Relaxed structures: amorphous SiO2/HfO2 with an oxide layer of 50% Li and 50% Ra

Each slab has the added oxide between SiO2 below and HfO2 above. Learned potentials melted, quenched and relaxed it. DFT then relaxed only its middle, for up to 12 steps.

A slab (Hf24Li4O102Ra4Si24), relaxed in r2SCAN:
158
Lattice="10.5 0 0 0 10.5 0 0 0 28" pbc="T T F"
O 4.412 6.795 5.015
O 7.144 5.593 5.116
O 6.762 8.245 5.155
O 9.366 8.758 5.163
O 7.743 0.365 5.349
O 1.712 7.989 5.345
Si 6.051 6.814 5.53
O 9.973 4.476 5.598
O 1.966 5.513 5.551
Si 2.872 6.86 5.736
Si 7.913 9.271 5.744
O 7.751 3.126 5.894
Si 8.308 4.665 5.92
O 5.55 1.588 6.025
Si 0.274 8.526 5.983
Si 7.18 1.645 6.224
Si 0.908 4.649 6.457
O 0.64 10.018 6.474
O 3.124 0.401 6.576
O 1.903 3.441 6.98
Si 4.538 0.977 7.143
O 5.881 6.712 7.142
O 10.245 7.582 7.183
O 8.402 5.485 7.317
O 3.268 7.054 7.313
Si 1.796 0.036 7.446
O 7.734 9.245 7.393
O 4.245 4.676 7.518
O 7.498 1.3 7.802
O 0.429 5.288 7.889
Si 4.544 6.226 7.9
Si 3.195 3.532 7.992
Si 9.655 6.299 7.968
O 5.365 10.351 7.993
O 4.045 2.17 8.101
O 1.057 1.199 8.34
Si 6.973 10.341 8.351
O 2.264 9.379 8.491
O 4.983 6.337 9.433
O 9.289 6.843 9.443
O 2.589 3.688 9.547
O 0.031 3.261 9.573
Si 0.341 1.659 9.703
O 9.578 0.661 9.798
O 7.134 10.222 9.926
Si 2.213 8.929 10.033
Si 1.167 4.239 10.282
O 1.509 5.832 10.293
O 0.69 8.511 10.429
O 3.111 7.731 10.591
Si 9.823 7.695 10.732
O 2.841 10.233 10.701
O 5.954 4.2 10.789
Si 8.502 10.47 10.779
Li 4.243 3.352 10.927
Si 5.359 5.67 10.89
O 1.178 1.583 11.114
O 8.886 8.951 11.218
Li 7.556 3.507 11.297
Si 2.593 6.431 11.414
O 3.841 5.39 11.535
Si 2.545 0.912 11.731
O 0.618 4.19 11.843
O 8.217 1.111 11.901
O 3.843 1.82 11.877
O 6.134 6.72 11.854
O 9.831 6.651 11.963
Li 5.247 0.292 12.208
O 8.541 4.318 12.569
Si 9.909 5.106 12.591
O 4.317 9.181 12.827
O 2.035 6.654 12.899
O 6.811 9.935 13.084
O 2.186 0.245 13.204
Hf 6.051 8.069 13.335
Si 7.948 0.514 13.457
Li 3.959 2.406 13.735
O 9.357 0.031 13.981
Si 3.49 9.97 13.966
O 10.415 5.262 14.12
O 2.502 3.535 14.218
O 4.513 0.619 14.436
O 7.333 1.648 14.431
Ra 0.193 2.267 14.43
Ra 10.444 8.308 14.546
Hf 1.945 5.387 14.586
O 4.816 7.326 14.567
O 7.534 7.669 14.742
Ra 6.741 4.752 14.815
O 4.935 2.898 15.346
O 2.921 9.227 15.271
O 3.683 5.35 15.65
Hf 5.908 1.136 15.846
O 1.742 6.947 16.053
O 2.019 1.726 16.248
Hf 3.741 7.431 16.227
Hf 3.237 3.363 16.302
O 1.33 4.438 16.452
O 6.234 9.698 16.686
Hf 7.492 7.578 16.779
O 0.702 9.631 16.802
O 8.399 5.898 16.918
O 5.655 6.615 16.905
O 6.879 2.362 17.167
Hf 2.367 0.092 17.273
O 4.36 1.199 17.477
O 8.73 8.786 17.773
O 3.696 9.03 17.77
O 4.205 3.948 18.047
Hf 1.504 5.884 17.974
O 3.36 6.453 18.197
Ra 9.175 3.661 18.455
Hf 5.462 9.499 18.54
Hf 5.526 2.474 18.628
Hf 10.421 9.26 18.594
Hf 5.167 5.771 18.657
O 1.311 0.371 18.978
O 0.884 7.601 18.963
O 6.496 4.257 19.147
O 1.184 4.366 19.12
O 6.253 7.701 19.053
O 6.351 0.668 19.207
O 10.37 2.437 20.747
O 10.369 5.936 20.747
O 10.368 9.437 20.747
O 5.116 2.439 20.771
O 5.115 5.938 20.77
O 5.115 9.437 20.771
O 2.398 2.43 20.957
O 7.643 2.44 20.955
O 2.397 5.932 20.954
O 7.642 5.937 20.956
O 2.398 9.433 20.957
O 7.64 9.438 20.957
Hf 1.283 0.682 21.235
Hf 1.283 4.182 21.232
Hf 1.283 7.683 21.233
Hf 6.528 0.689 21.252
Hf 6.528 4.188 21.253
Hf 6.528 7.686 21.253
Hf 9.12 2.437 22.335
Hf 9.12 5.936 22.335
Hf 9.119 9.436 22.335
Hf 3.863 2.431 22.354
Hf 3.862 5.932 22.352
Hf 3.863 9.431 22.354
O 5.158 0.685 22.727
O 10.411 0.686 22.703
O 5.159 4.185 22.729
O 10.414 4.184 22.703
O 5.159 7.683 22.728
O 10.412 7.687 22.702
O 2.715 0.681 22.775
O 7.972 0.69 22.77
O 2.715 4.182 22.77
O 7.974 4.189 22.771
O 2.715 7.681 22.771
O 7.973 7.686 22.769

A slab (Hf24Li4O102Ra4Si24), relaxed in r2SCAN:
158
Lattice="10.5 0 0 0 10.5 0 0 0 29" pbc="T T F"
O 4.008 6.889 5.404
O 0.987 2.714 5.541
O 1.86 5.415 5.53
O 1.375 8.033 5.587
O 0.278 0.039 5.734
O 5.607 4.732 5.774
O 6.736 7.254 5.788
O 9.162 8.438 5.941
Si 2.464 6.873 6
O 5.872 1.86 6.125
Si 5.41 6.345 6.098
Si 0.933 4.253 6.163
Si 0.179 8.973 6.24
O 9.908 4.815 6.269
Si 1.073 1.298 6.393
O 6.916 9.828 6.387
O 2.594 0.757 6.614
Si 6.163 3.413 6.591
O 7.766 3.491 6.61
Si 7.649 8.38 6.579
Si 6.219 0.589 7.122
Si 8.824 4.387 7.409
O 2.664 7.051 7.62
O 1.383 4.031 7.692
O 5.21 6.527 7.696
O 4.829 0.07 7.817
O 0.377 8.959 7.839
O 0.527 1.597 7.923
Si 3.307 0.58 8.069
O 5.564 3.476 8.092
O 8.032 5.595 8.089
O 7.292 1.156 8.234
O 7.77 8.082 8.189
Li 9.519 7.555 8.278
Si 3.836 6.4 8.547
O 9.531 3.603 8.649
O 3.392 2.081 8.692
Si 0.557 3.048 8.671
O 3.46 4.846 8.67
Si 4.21 3.451 8.955
O 2.446 10.055 9.032
Si 1.099 9.251 9.301
Si 7.766 6.126 9.595
Li 6.992 8.836 9.642
Si 7.286 0.81 9.885
O 9.278 6.633 9.928
O 3.999 7.121 9.955
O 1.121 7.762 9.977
O 0.972 3.262 10.225
O 6.631 7.113 10.241
O 7.417 4.753 10.339
O 8.308 10.078 10.324
O 0.297 10.198 10.3
O 5.871 0.16 10.355
O 4.655 3.471 10.53
O 7.8 2.138 10.579
Si 10.491 7.053 10.934
Si 5.19 7.136 11.061
Si 7.848 3.553 11.315
Si 9.602 9.895 11.384
O 0.588 5.687 11.556
Si 0.441 3.997 11.653
Li 3.306 2.184 11.811
O 9.799 8.256 11.793
O 5.118 8.534 11.808
O 9.33 3.796 11.854
O 5.101 5.789 11.946
Si 5.303 10.214 11.931
Si 5.108 4.14 11.998
O 3.942 0.48 12.253
O 6.635 3.613 12.4
O 9.644 0.239 12.685
O 1.275 3.41 12.84
O 6.503 10.418 12.935
O 4.1 3.548 13.035
Ra 1.177 0.914 14.301
Ra 8.034 8.834 14.6
Ra 5.703 1.768 14.715
Ra 2.617 5.074 14.752
O 2.013 8.942 14.804
O 9.934 10.253 15.65
O 9.689 7.061 15.692
O 3.966 7.301 15.73
Li 0.403 8.565 15.751
Si 3.248 8.773 15.755
O 4.296 10.018 15.846
O 4.469 3.667 15.888
O 7.915 9.267 17.265
O 0.413 1.808 17.358
O 0.384 4.973 17.382
O 2.776 8.743 17.412
O 5.6 1.568 17.451
O 8.35 1.778 17.476
O 8.352 4.958 17.495
O 3.007 5.137 17.535
Hf 9.672 6.644 17.545
Hf 9.621 0.012 17.566
O 3.12 1.647 17.607
Hf 4.151 6.872 17.749
O 0.009 8.582 17.7
Hf 4.362 3.355 17.777
Hf 9.688 3.345 17.921
O 5.58 5.598 18.01
Hf 4.401 10.447 17.95
O 5.348 8.452 18.117
Hf 1.717 1.659 19.049
Hf 7.006 1.656 19.01
Hf 7.106 8.876 19.018
Hf 7.125 5.045 19.069
Hf 1.697 5.093 19.078
Hf 1.51 8.65 19.092
O 5.912 3.385 19.163
O 0.553 6.778 19.233
O 0.575 10.478 19.158
O 8.084 6.978 19.286
O 5.854 0.008 19.379
O 0.549 3.381 19.401
O 3.089 3.437 19.528
O 3.096 6.97 19.497
O 3.076 10.367 19.523
O 8.398 10.47 19.513
O 8.406 3.382 19.552
O 1.943 1.673 21.191
O 7.193 1.677 21.179
O 1.943 5.172 21.191
O 7.197 5.178 21.176
O 1.939 8.68 21.191
O 7.193 8.687 21.177
O 4.471 1.674 21.385
O 9.725 1.677 21.382
O 4.471 5.178 21.377
O 9.725 5.175 21.378
O 4.469 8.678 21.378
O 9.722 8.679 21.384
Hf 3.358 3.425 21.671
Hf 8.61 3.425 21.662
Hf 3.357 6.926 21.672
Hf 8.612 6.927 21.66
Hf 3.354 10.426 21.674
Hf 8.608 10.429 21.664
Hf 0.695 1.674 22.777
Hf 5.948 1.675 22.767
Hf 0.694 5.172 22.775
Hf 5.947 5.178 22.761
Hf 0.693 8.676 22.777
Hf 5.946 8.678 22.763
O 1.991 3.422 23.147
O 7.242 3.428 23.133
O 1.992 6.925 23.147
O 7.244 6.93 23.13
O 7.242 10.429 23.14
O 4.802 3.43 23.192
O 10.046 3.426 23.198
O 4.803 6.928 23.191
O 10.049 6.924 23.193
O 1.99 10.425 23.152
O 4.801 10.424 23.196
O 10.047 10.427 23.198

A slab (Hf24Li4O102Ra4Si24), relaxed in r2SCAN:
158
Lattice="10.5 0 0 0 10.5 0 0 0 29" pbc="T T F"
O 7.545 0.778 5.344
O 10.329 0.141 5.46
O 1.851 8.677 5.572
O 4.796 1.503 5.688
O 2.276 0.732 5.838
O 2.401 5.958 5.79
O 6.737 3.185 5.856
Si 8.825 0.057 6.073
Si 6.364 1.635 6.101
O 4.416 7.71 6.073
O 8.548 8.969 6.068
Si 2.773 7.508 6.226
Si 1.202 10.078 6.166
O 2.776 3.269 6.348
O 6.147 5.694 6.268
Si 3.366 1.736 6.455
O 0.393 4.509 6.804
Si 2.027 4.667 6.758
Si 6.69 4.343 6.969
O 9.346 6.672 7.009
Si 5.548 6.995 7.03
Si 8.456 7.984 7.334
O 8.212 4.478 7.511
O 6.854 7.806 7.542
O 8.913 0.657 7.605
Si 9.656 5.201 7.62
O 6.475 1.238 7.684
O 2.497 7.604 7.825
O 0.888 9.844 7.756
O 3.584 1.217 7.971
O 5.593 3.934 8.111
O 2.55 5.073 8.246
O 4.798 6.534 8.39
O 9.142 8.653 8.638
Si 7.773 1.135 8.667
Si 3.217 6.475 8.736
Si 0.05 9.358 9.058
O 10.115 5.268 9.167
O 8.125 2.482 9.435
Si 4.042 1.107 9.479
Si 5.452 3.769 9.73
O 5.163 2.194 9.819
O 7.393 0.063 9.859
O 10.347 0.222 9.967
O 0.188 2.881 10.143
O 0.724 8.307 10.08
O 4.866 10.379 10.151
O 4.079 4.399 10.31
O 2.953 6.785 10.261
O 2.738 1.331 10.384
Si 10.451 4.515 10.573
O 6.702 4.077 10.695
Si 6.237 0.408 10.959
Si 10.439 1.504 10.961
Si 7.887 2.853 11.035
O 1.498 4.604 11.152
O 10.196 6.214 11.433
O 9.002 4.165 11.499
Si 3.01 4.328 11.523
Si 0.315 7.75 11.566
O 6.691 1.794 11.725
O 9.037 1.739 11.759
Si 3.106 7.06 11.826
Si 2.636 1.428 12.001
O 4.261 8.161 11.96
O 1.041 1.265 12.196
Li 8.017 8.699 12.153
O 6.102 9.902 12.276
O 3.183 2.944 12.399
O 1.731 7.646 12.405
O 9.81 8.632 12.412
O 3.445 5.586 12.508
O 3.547 0.276 12.701
Si 4.563 9.504 12.837
Hf 8.923 5.67 13.048
O 7.57 7.093 13.028
Li 4.241 4.449 14.018
O 10.401 5.943 14.293
O 4.674 8.906 14.309
Hf 6.202 7.564 14.402
Ra 8.044 1.43 14.531
O 8.269 4.479 14.509
O 5.545 5.652 14.451
O 7.315 9.165 15.085
Ra 10.271 8.698 15.307
O 6.131 2.94 15.426
O 3.152 2.297 15.718
O 10.259 2.726 15.704
Hf 6.696 4.855 15.912
Hf 10.07 4.815 15.967
O 6.675 7.007 16.277
O 1.158 0.085 16.551
Hf 1.37 1.967 16.618
Hf 4.774 2.394 16.805
O 9.811 6.603 16.924
O 5.558 0.49 17.049
O 1.268 4.57 17.092
Hf 6.796 8.951 17.094
O 8.372 4.588 17.223
O 5.287 4.492 17.276
O 8.509 9.941 17.419
O 3.434 3.023 18.384
O 5.174 8.853 18.372
O 0.903 2.339 18.586
Hf 8.928 6.185 18.681
O 7.59 7.772 18.715
O 5.813 2.305 18.85
Hf 1.741 4.108 18.977
Ra 2.266 8.195 18.956
Hf 5.239 0.269 19.09
Ra 8.682 2.417 19.052
Hf 5.151 4.177 19.256
O 10.152 7.727 19.25
Hf 8.98 9.3 19.294
Li 1.612 0.95 19.617
O 10.421 5.029 19.624
O 3.38 0.1 19.746
O 6.923 5.162 19.679
O 3.426 5.275 19.711
O 10.422 0.053 19.781
Li 5.924 7.786 19.766
O 7.116 10.434 19.774
O 1.718 3.855 21.391
O 5.219 3.855 21.388
O 8.721 3.857 21.386
O 1.711 9.107 21.383
O 5.22 9.105 21.383
O 8.73 9.107 21.383
O 1.718 1.134 21.578
O 5.219 1.13 21.579
O 8.721 1.134 21.575
O 1.716 6.381 21.579
O 5.217 6.38 21.58
O 8.718 6.383 21.575
Hf 3.466 0.02 21.866
Hf 6.971 0.018 21.865
Hf 10.469 0.015 21.868
Hf 3.465 5.266 21.873
Hf 6.969 5.267 21.87
Hf 10.466 5.264 21.871
Hf 1.718 2.6 22.973
Hf 5.219 2.602 22.97
Hf 8.721 2.6 22.968
Hf 1.715 7.854 22.967
Hf 5.218 7.853 22.967
Hf 8.72 7.853 22.966
O 3.468 3.895 23.346
O 6.97 3.895 23.341
O 10.464 3.893 23.344
O 3.464 9.146 23.334
O 6.971 9.145 23.335
O 10.469 9.144 23.346
O 10.469 1.45 23.396
O 3.468 1.454 23.394
O 6.97 1.453 23.393
O 3.467 6.706 23.395
O 6.969 6.705 23.393
O 10.465 6.701 23.395

A slab (Hf24Li4O102Ra4Si24), relaxed in r2SCAN:
158
Lattice="10.5 0 0 0 10.5 0 0 0 29" pbc="T T F"
O 3.939 5.173 5.38
O 6.318 6.711 5.358
O 8.316 8.392 5.536
O 1.421 1.264 5.612
O 9.181 1.003 5.678
O 1.202 4.577 5.676
O 3.978 0.631 5.812
O 5.67 9.144 5.844
O 0.269 9.429 5.812
O 8.992 4.563 5.874
O 10.44 6.802 5.884
O 6.534 1.057 6.037
Si 5.37 5.598 6.049
Si 6.825 8.054 6.119
Si 0.126 0.5 6.195
O 6.305 4.277 6.206
Si 9.786 8.22 6.242
Si 2.709 4.539 6.268
Si 10.389 5.257 6.357
Si 5.329 0.082 6.487
Si 2.78 1.459 6.481
O 3.137 3.019 6.566
Si 7.97 1.132 6.759
Si 7.769 4.099 6.864
O 8.038 2.604 7.394
O 4.993 6.322 7.45
O 2.613 5.385 7.652
O 7.034 8.044 7.748
O 0.086 0.824 7.807
O 9.595 8.329 7.858
O 8.042 10.459 7.871
O 2.591 0.856 7.982
O 10.423 5.112 7.991
O 5.168 0.045 8.11
O 7.86 4.992 8.214
Si 8.206 8.943 8.437
Si 3.793 6.082 8.493
Si 1.27 0.757 8.909
O 3.236 7.444 9.033
Si 9.235 4.966 9.083
Li 1.221 3.84 9.331
Li 1.539 7.868 9.302
Si 4.612 0.519 9.535
O 4.579 5.147 9.549
O 1.517 9.875 9.742
O 9.662 3.609 9.781
O 4.282 2.042 9.876
O 0.876 1.867 9.984
O 8.131 8.936 10.04
O 9.168 6.101 10.204
Li 4.119 8.235 10.459
O 2.434 3.933 10.596
O 4.654 9.986 10.658
O 8.739 1.309 10.791
Si 9.914 2.309 10.777
Si 5.138 5.346 11.047
O 6.711 5.645 11.019
Si 3.601 3.021 11.104
O 10.385 8.693 11.297
Si 1.32 9.385 11.343
O 2.362 8.153 11.448
Si 8.204 5.961 11.541
Si 8.784 8.86 11.574
O 4.876 3.882 11.716
O 4.395 6.621 11.732
O 10.41 2.976 12.189
O 8.278 7.412 12.21
O 3.142 2.106 12.34
Li 1.429 4.223 12.275
O 1.532 0.053 12.385
Si 2.972 7.022 12.528
O 8.662 4.839 12.553
O 2.059 5.793 12.826
O 8.5 9.832 12.761
Ra 6.697 1.105 12.886
Si 2.658 0.863 13.278
Si 9.497 3.686 13.431
O 3.935 10.485 13.588
O 3.316 7.803 13.868
O 8.435 2.713 14.103
O 0.016 4.391 14.431
O 1.957 1.393 14.629
O 6.281 9.351 14.576
Hf 4.474 9.046 14.999
Ra 8.383 8.277 15.169
Ra 2.289 5.614 15.601
O 4.433 7.421 16.242
O 3.974 10.47 16.373
Hf 2.586 1.506 16.516
O 3.578 3.17 16.591
Ra 9.314 3.425 16.746
O 0.952 2.022 17.506
O 8.475 5.75 17.705
O 0.905 8.387 17.729
O 0.675 5.417 17.835
O 8.692 8.546 17.797
O 5.884 5.241 17.9
O 6.053 8.888 17.911
O 5.579 1.821 18.101
Hf 4.845 7.085 18.146
Hf 4.587 3.716 18.342
Hf 4.723 10.359 18.348
Hf 9.883 7.041 18.364
O 3.421 5.645 18.47
O 2.817 0.579 18.596
O 3.657 8.601 18.948
O 8.147 3.441 19.174
O 8.201 0.263 19.326
O 2.915 3.321 19.391
Hf 7.363 5.339 19.398
Hf 7.503 8.868 19.405
Hf 1.74 8.958 19.364
Hf 1.423 1.865 19.484
Hf 1.738 5.117 19.477
Hf 7.071 1.832 19.579
O 6.007 7.055 19.871
O 8.594 7.059 19.924
O 5.738 0.05 20.046
O 0.639 0.057 19.996
O 0.463 3.583 20
O 5.745 3.643 20.025
O 0.879 7.073 19.956
O 1.803 1.817 21.634
O 7.054 1.818 21.637
O 1.804 5.327 21.632
O 7.054 5.323 21.636
O 1.806 8.825 21.634
O 7.055 8.824 21.636
O 4.527 1.828 21.83
O 9.776 1.828 21.83
O 4.527 5.327 21.831
O 9.775 5.327 21.828
O 4.527 8.826 21.829
O 9.778 8.826 21.829
Hf 0.392 0.077 22.117
Hf 5.642 0.077 22.119
Hf 0.39 3.579 22.119
Hf 5.641 3.577 22.123
Hf 0.392 7.077 22.117
Hf 5.642 7.078 22.12
Hf 3.056 1.824 23.219
Hf 8.307 1.825 23.221
Hf 3.055 5.326 23.218
Hf 8.307 5.326 23.221
Hf 3.056 8.825 23.218
Hf 8.308 8.825 23.22
O 1.763 0.077 23.59
O 4.204 0.076 23.643
O 7.014 0.077 23.592
O 9.455 0.076 23.643
O 1.764 3.578 23.588
O 4.204 3.576 23.646
O 7.013 3.576 23.594
O 9.455 3.578 23.646
O 1.763 7.078 23.59
O 4.204 7.076 23.644
O 7.013 7.08 23.592
O 9.455 7.075 23.645

A slab (Hf24Li4O102Ra4Si24), relaxed in r2SCAN:
158
Lattice="10.5 0 0 0 10.5 0 0 0 29" pbc="T T F"
O 1.486 5.811 5.333
O 1.448 0.438 5.626
O 2.027 2.975 5.589
O 0.643 8.482 5.689
O 9.312 0.175 6.007
O 3.98 1.221 6.004
Si 1.259 4.335 6.046
O 10.128 4.132 6.085
O 6.756 0.891 6.169
Si 1.515 7.2 6.242
Si 0.287 9.986 6.248
Si 2.407 1.551 6.322
O 5.111 9.277 6.25
O 3.102 7.544 6.455
Si 5.26 0.381 6.575
Si 8.188 0.898 6.981
Si 4.492 8.036 7.133
O 8.543 2.497 7.308
Si 9.067 4.085 7.341
O 7.865 5.227 7.262
O 5.612 6.841 7.329
O 1.867 4.511 7.549
O 0.76 6.857 7.648
O 0.387 9.993 7.872
O 2.063 1.444 7.953
Si 6.961 6.324 8.128
O 5.217 0.581 8.175
O 8.077 10.421 8.327
Si 0.943 5.465 8.469
O 10.018 4.666 8.592
O 7.754 7.709 8.56
O 4.125 8.691 8.59
Si 0.948 0.635 8.873
Li 2.727 3.214 8.928
Si 7.768 9.153 9.281
Si 4.861 9.972 9.283
O 10.239 1.647 9.362
O 6.717 5.56 9.551
O 8.146 3.325 9.656
O 1.671 5.77 9.844
O 6.291 9.416 9.897
O 1.506 0.05 10.214
Si 9.237 2.379 10.443
O 8.954 9.064 10.351
O 4.066 0.023 10.514
Si 7.124 4.289 10.505
O 3.019 3.498 10.63
O 5.746 3.465 10.691
O 2.192 8.2 10.948
Si 1.552 6.725 11.178
O 10.429 6.964 11.267
O 8.25 1.535 11.441
O 10.18 3.338 11.393
Si 4.327 3.258 11.467
Si 1.622 9.601 11.518
Si 9.563 8.29 11.643
O 7.957 4.607 11.894
Si 4.073 0.274 12.135
Li 1.7 4.114 12.053
O 4.237 1.845 12.234
O 0.184 9.353 12.236
O 2.314 5.997 12.364
O 2.573 10.318 12.584
Si 9.312 3.99 12.678
O 8.436 8 12.703
O 4.453 4.184 12.812
O 5.328 7.114 12.938
O 5.177 10.039 12.968
Si 7.799 1.66 13.072
Hf 6.554 8.597 13.25
O 6.48 2.578 13.507
O 8.946 2.696 13.612
O 10.274 4.854 13.574
O 7.772 0.204 13.664
Hf 3.833 6.096 13.863
Si 5.305 3.542 14.127
O 5.512 4.98 14.833
O 2.611 4.82 14.916
O 4.433 2.647 15.14
O 3.563 7.551 15.142
O 6.91 8.589 15.082
Ra 9.682 9.154 15.168
Hf 0.383 4.661 15.615
O 0.327 6.699 15.656
O 1.292 2.768 15.949
Ra 5.69 0.369 16.044
O 2.115 9.651 15.968
Li 2.104 0.964 16.145
Si 3.112 8.476 16.405
Hf 3.078 3.53 16.473
Ra 6.498 6.67 16.77
Li 7.897 3.278 16.98
O 9.369 4.51 16.956
O 1.581 5.014 17.335
O 4.466 8.775 17.291
O 7.739 1.468 17.425
O 3.331 1.662 17.459
O 8.93 7.648 17.477
Hf 0.516 7.038 17.617
O 2.457 7.599 17.642
O 3.925 4.417 18.16
O 6.989 4.511 18.318
O 5.567 0.136 18.812
O 0.276 8.762 18.776
Hf 9.016 4.612 19.131
Ra 0.387 0.955 19.204
Hf 7.159 1.25 19.244
O 0.216 3.506 19.221
O 5.31 6.71 19.228
Hf 4.003 1.24 19.323
Hf 1.826 4.624 19.309
O 0.089 6.038 19.267
Hf 3.821 8.008 19.252
Hf 9.02 8.165 19.427
Hf 5.397 4.645 19.475
O 5.545 2.581 19.64
O 3.04 9.936 19.842
O 8.184 9.969 19.813
O 2.714 2.844 19.944
O 8.233 2.865 19.943
O 2.738 6.412 19.94
O 8.127 6.38 19.928
O 4.206 1.144 21.537
O 9.453 1.154 21.525
O 4.21 4.647 21.534
O 9.455 4.651 21.528
O 4.21 8.139 21.54
O 9.457 8.148 21.529
O 1.679 1.139 21.721
O 6.926 1.154 21.729
O 1.68 4.639 21.722
O 6.928 4.656 21.733
O 1.684 8.138 21.728
O 6.928 8.151 21.732
Hf 2.796 2.891 22.014
Hf 8.041 2.903 22.013
Hf 2.798 6.387 22.018
Hf 8.043 6.403 22.017
Hf 2.796 9.89 22.019
Hf 8.041 9.903 22.012
Hf 0.206 1.142 23.109
Hf 5.457 1.149 23.122
Hf 0.207 4.639 23.112
Hf 5.457 4.649 23.124
Hf 0.208 8.14 23.113
Hf 5.459 8.146 23.127
O 1.355 2.888 23.535
O 4.163 2.899 23.491
O 6.606 2.9 23.544
O 9.414 2.899 23.485
O 1.353 6.386 23.536
O 4.16 6.391 23.499
O 9.412 6.397 23.491
O 1.351 9.889 23.536
O 4.16 9.896 23.498
O 6.603 9.9 23.541
O 9.41 9.903 23.483
O 6.605 6.403 23.55

A slab (Hf24Li4O102Ra4Si24), relaxed in r2SCAN:
158
Lattice="10.5 0 0 0 10.5 0 0 0 29" pbc="T T F"
O 3.78 10.468 5.319
O 1.109 0.936 5.397
O 9.047 0.356 5.608
O 6.567 9.819 5.578
O 8.426 7.992 5.736
Si 2.573 0.771 6.078
Si 8.095 9.594 6.11
Si 10.237 1.318 6.232
O 10.096 2.97 6.243
O 6.473 6.124 6.234
Si 5.128 10.182 6.243
O 3.135 2.263 6.417
O 8.878 5.301 6.482
Si 7.968 6.648 6.592
O 5.051 3.951 6.762
O 5.435 1.147 6.925
O 4.681 8.892 7.128
Si 4.541 2.48 7.213
Si 9.962 4.317 7.205
Si 5.628 5.337 7.385
O 0.673 5.413 7.484
O 2.347 10.496 7.514
O 8.275 9.634 7.722
O 10.433 0.871 7.787
O 2.32 7.533 7.903
O 4.578 6.407 7.993
Si 3.906 7.888 8.142
O 7.896 7.128 8.161
Si 0.96 6.769 8.378
O 10.276 7.886 8.366
Si 1.273 0.52 8.618
O 6.603 4.826 8.584
O 9.624 3.639 8.652
Si 8.754 8.41 8.674
O 4.354 2.448 8.819
O 1.813 1.943 9.345
Li 8.237 2.706 9.415
O 4.231 8.204 9.728
Si 3.139 2.782 9.829
O 2.721 4.351 9.804
O 1.101 6.328 9.938
O 0.976 10.098 9.9
Li 0.272 3.44 10.045
Si 6.554 4.82 10.2
O 8.401 8.641 10.185
O 5.533 0.551 10.622
O 6.3 3.245 10.556
O 5.543 5.963 10.684
Si 2.138 5.481 10.842
O 7.957 5.166 10.95
Si 4.587 7.216 11
Si 5.398 1.973 11.229
O 8.612 0.493 11.251
O 3.8 2.47 11.262
Li 4.241 9.957 11.386
O 9.306 3.047 11.514
O 3.221 6.492 11.492
Si 8.739 9.391 11.541
Si 1.056 10.11 11.575
O 1.399 4.624 11.969
O 10.281 9.119 12.02
O 0.467 1.082 12.14
O 2.463 9.728 12.127
Si 9.425 1.552 12.194
Si 8.593 4.397 12.224
O 5.19 8.175 12.161
O 7.792 8.735 12.652
O 5.837 2.06 12.783
O 9.665 5.299 12.979
O 7.501 3.928 13.322
Si 6.307 8.616 13.366
Si 0.744 4.945 13.491
O 8.546 1.619 13.556
Si 7.069 2.394 13.735
O 5.871 10.01 13.957
O 1.274 6.313 14.093
O 0.834 3.643 14.387
O 6.408 7.392 14.415
Ra 9.429 7.632 14.733
Ra 3.111 8.184 14.652
O 6.581 2.151 15.225
Ra 3.306 3.531 15.581
O 8.012 9.648 15.798
O 4.199 6.095 15.873
Hf 6.304 0.219 15.982
O 4.482 9.815 16.161
O 8.113 5.686 16.291
Hf 6.233 6.508 16.315
Ra 9.248 2.849 16.498
O 10.393 0.563 17.457
O 7.685 0.883 17.482
O 5.634 4.932 17.513
O 10.474 4.884 17.598
O 7.736 7.885 17.625
O 10.291 7.972 17.555
O 2.705 8.083 17.622
O 5.241 1.049 17.726
O 5.297 7.693 17.658
Hf 8.874 9.737 17.802
O 2.612 1.243 17.986
O 2.829 4.32 18.044
Hf 9.107 6.34 18.028
Hf 3.758 6.263 18.052
Hf 3.757 10.016 18.065
Li 3.764 2.601 18.547
O 7.642 2.96 19.037
Hf 0.973 0.858 19.115
Hf 6.58 1.212 19.203
Hf 1.134 4.636 19.187
Hf 1.192 8.07 19.163
Hf 6.381 4.44 19.312
Hf 6.465 8.005 19.296
O 7.597 6.105 19.374
O 2.283 6.362 19.449
O 7.542 9.777 19.384
O 2.247 9.751 19.486
O 0.339 2.763 19.552
O 5.009 9.627 19.633
O 10.214 9.683 19.645
O 5 6.254 19.732
O 10.307 6.309 19.72
O 5.126 2.795 19.753
O 0.985 1.006 21.356
O 6.238 1.006 21.362
O 0.989 4.502 21.354
O 6.238 4.508 21.363
O 0.988 8.003 21.356
O 6.241 8.003 21.36
O 8.959 1.007 21.55
O 8.961 4.51 21.549
O 3.713 1.009 21.558
O 3.711 4.51 21.557
O 3.71 8.011 21.558
O 8.963 8.007 21.55
Hf 4.827 2.761 21.847
Hf 10.075 2.758 21.836
Hf 4.825 6.261 21.848
Hf 10.077 6.258 21.837
Hf 4.827 9.759 21.849
Hf 10.076 9.759 21.838
Hf 2.24 1.008 22.942
Hf 7.492 1.006 22.944
Hf 2.239 4.506 22.943
Hf 7.494 4.508 22.944
Hf 2.237 8.007 22.944
Hf 7.495 8.005 22.944
O 0.946 2.759 23.31
O 6.199 2.76 23.319
O 0.945 6.258 23.311
O 6.199 6.263 23.318
O 0.946 9.758 23.311
O 6.2 9.757 23.319
O 3.387 2.758 23.37
O 8.64 2.758 23.363
O 3.385 6.258 23.371
O 8.642 6.256 23.367
O 3.386 9.759 23.373
O 8.642 9.757 23.366
